Relaxed crystal structures

HoInO3 (P63cm), relaxed in r2SCAN:
{"group": "P6_3cm", "cell": {"a": 6.258, "c": 12.219}, "sites": [["Ho", "2a", 0, 0, 0], ["Ho", "4b", "1/3", "2/3", 0.0367], ["In", "6c", 0.3334, 0, 0.2706], ["O", "2a", 0, 0, 0.3044], ["O", "4b", "1/3", "2/3", 0.2403], ["O", "6c", 0.3044, 0, 0.0987], ["O", "6c", 0.3641, 0, 0.4404]]}

Ho2O2Te (I4/mmm), relaxed in r2SCAN:
{"group": "I4/mmm", "cell": {"a": 3.891, "c": 12.37}, "sites": [["Ho", "4e", 0, 0, 0.3368], ["O", "4d", 0, 0.5, 0.25], ["Te", "2a", 0, 0, 0]]}

HoBO3 (C2/c), relaxed in r2SCAN:
{"group": "C2/c", "cell": {"a": 11.255, "b": 6.508, "c": 9.511, "beta": 112.82}, "sites": [["Ho", "4c", 0.25, 0.25, 0], ["Ho", "8f", 0.0855, 0.2559, 0.4993], ["B", "8f", 0.1201, 0.0379, 0.2468], ["B", "4e", 0, 0.6755, 0.25], ["O", "8f", 0.1257, 0.092, 0.102], ["O", "8f", 0.2229, 0.093, 0.3889], ["O", "8f", 0.0485, 0.5658, 0.3924], ["O", "8f", 0.3915, 0.3082, 0.252], ["O", "4e", 0, 0.1353, 0.25]]}

LaHoO2Te (I4mm), relaxed in r2SCAN:
{"group": "I4mm", "cell": {"a": 4.005, "c": 12.815}, "sites": [["Ho", "2a", 0, 0, 0.6535], ["La", "2a", 0, 0, 0.3313], ["O", "4b", 0, 0.5, 0.2321], ["Te", "2a", 0, 0, -0.0059]]}

PrHoO2Te (I4mm), relaxed in r2SCAN:
{"group": "I4mm", "cell": {"a": 3.992, "c": 12.746}, "sites": [["Ho", "2a", 0, 0, 0.6545], ["Pr", "2a", 0, 0, 0.3319], ["O", "4b", 0, 0.5, 0.2325], ["Te", "2a", 0, 0, -0.0085]]}

La3HoO4Te2 (P4mm), relaxed in r2SCAN:
{"group": "P4mm", "cell": {"a": 4.067, "c": 12.998}, "sites": [["Te", "1a", 0, 0, 0], ["Ho", "1b", 0.5, 0.5, 0.1561], ["O", "2c", 0.5, 0, 0.2324], ["La", "1a", 0, 0, 0.3269], ["Te", "1b", 0.5, 0.5, 0.4864], ["La", "1a", 0, 0, 0.6504], ["O", "2c", 0.5, 0, 0.7435], ["La", "1b", 0.5, 0.5, 0.8389]]}

LaHoO2Te (P4/nmm), relaxed in r2SCAN:
{"group": "P4/nmm", "origin": 1, "cell": {"a": 4.006, "c": 12.813}, "sites": [["O", "2a", 0, 0, 0], ["O", "2b", 0, 0, 0.5], ["Ho", "2c", 0, 0.5, 0.0795], ["La", "2c", 0, 0.5, 0.4023], ["Te", "2c", 0, 0.5, 0.7643]]}

HoThSbO2 (I4mm), relaxed in r2SCAN:
{"group": "I4mm", "cell": {"a": 3.964, "c": 12.497}, "sites": [["Ho", "2a", 0, 0, 0.6565], ["Th", "2a", 0, 0, 0.3472], ["O", "4b", 0, 0.5, 0.249], ["Sb", "2a", 0, 0, 0.0034]]}

HoThSbO2 (P4/nmm), relaxed in r2SCAN:
{"group": "P4/nmm", "origin": 1, "cell": {"a": 3.967, "c": 12.599}, "sites": [["O", "2a", 0, 0, 0], ["O", "2b", 0, 0, 0.5], ["Ho", "2c", 0, 0.5, 0.0817], ["Th", "2c", 0, 0.5, 0.3937], ["Sb", "2c", 0, 0.5, 0.7504]]}

HoBiThO2 (I4mm), relaxed in PBEsol:
{"group": "I4mm", "cell": {"a": 3.974, "c": 12.435}, "sites": [["Ho", "2a", 0, 0, 0.658], ["Th", "2a", 0, 0, 0.3451], ["O", "4b", 0, 0.5, 0.2493], ["Bi", "2a", 0, 0, 0.0048]]}

HoThSbO2 (P4/mmm), relaxed in r2SCAN:
{"group": "P4/mmm", "cell": {"a": 3.973, "c": 12.461}, "sites": [["Sb", "1a", 0, 0, 0], ["Ho", "2h", 0.5, 0.5, 0.1454], ["O", "4i", 0, 0.5, 0.2446], ["Th", "2g", 0, 0, 0.3369], ["Sb", "1d", 0.5, 0.5, 0.5]]}

LaHoO2Te (P4/mmm), relaxed in PBEsol:
{"group": "P4/mmm", "cell": {"a": 3.966, "c": 12.645}, "sites": [["Te", "1a", 0, 0, 0], ["Ho", "2h", 0.5, 0.5, 0.1565], ["O", "4i", 0, 0.5, 0.2385], ["La", "2g", 0, 0, 0.3364], ["Te", "1d", 0.5, 0.5, 0.5]]}

La3HoO4Te2 (Amm2), relaxed in PBEsol:
{"group": "Amm2", "cell": {"a": 5.699, "b": 5.697, "c": 12.813}, "sites": [["Te", "2a", 0, 0, 0], ["Te", "2b", 0.5, 0, 0.4987], ["La", "2a", 0, 0, 0.3412], ["La", "2b", 0.5, 0, 0.8386], ["Ho", "2a", 0, 0, 0.666], ["La", "2b", 0.5, 0, 0.1515], ["O", "8f", 0.2447, 0.2547, 0.2444]]}
